Relaxed point defects in Cd2GeSiP4 (I-4)

Each is one defect in a periodic cell, named by the atoms that it adds and removes. Nearby atoms may have rearranged, and its site needn't be the most stable one. Unless it was free, the lattice is the bulk crystal's, which may come from another functional.

One Cd vacancy (Cd15Ge8P32Si8, net moment 1.8 μB), relaxed in r2SCAN:
63
Lattice="-11.4553 0 0 0 -11.4553 0 17.183 17.183 10.6502" pbc="T T T"
Ge -8.628 -8.617 0.063
Ge -2.827 -8.566 0.063
Cd -0.032 -5.804 0.083
Cd 0.032 0.076 0.083
P -7.379 -7.121 1.357
P -4.061 -4.349 1.361
P 1.657 -4.33 1.351
P -7.394 -1.379 1.361
P -1.657 -1.398 1.351
P -4.077 1.393 1.357
P -1.583 -7.226 1.538
P 1.583 1.498 1.538
Si -2.848 -5.749 2.67
Si 2.845 -5.741 2.655
Cd -5.728 -2.864 2.664
Cd 0 -2.864 2.659
Si -2.845 0.013 2.655
Si 2.848 0.021 2.67
Cd -5.728 2.864 2.669
P -1.374 1.278 3.797
P 1.374 4.45 3.797
P -1.47 -4.516 3.969
P 4.242 -4.53 3.968
P -4.242 -1.198 3.968
P 1.47 -1.212 3.969
P 4.262 1.206 3.975
P -4.262 4.521 3.975
Cd -2.792 2.836 5.249
Cd 2.792 2.891 5.249
Ge -0.025 0.035 5.266
Ge 5.737 0.008 5.33
Ge 0.025 5.693 5.266
Ge 5.718 5.72 5.33
Cd 2.86 8.594 5.342
Cd 8.596 8.589 5.342
P 1.199 1.467 6.667
P 6.966 1.484 6.673
P 4.49 4.244 6.673
P 10.256 4.261 6.667
P 1.201 7.176 6.683
P 6.923 7.19 6.693
P 4.532 9.993 6.693
P 10.254 10.007 6.683
Si 5.728 2.864 7.99
Si 11.455 2.864 7.974
Cd 2.871 5.735 8.002
Cd 8.599 5.721 7.977
Si 5.728 8.591 8.004
Si 11.455 8.591 7.99
Cd 8.584 11.448 8.002
Cd 2.857 11.462 7.977
P 7.107 4.103 9.306
P 12.856 4.06 9.285
P 4.332 7.392 9.312
P 10.038 7.391 9.296
P 7.124 9.791 9.312
P 12.872 9.792 9.296
P 4.348 13.08 9.306
P 10.054 13.123 9.285
Cd 11.456 5.731 10.636
Cd 11.455 11.452 10.636
Ge 8.584 14.329 10.648
Ge 14.327 14.31 10.648
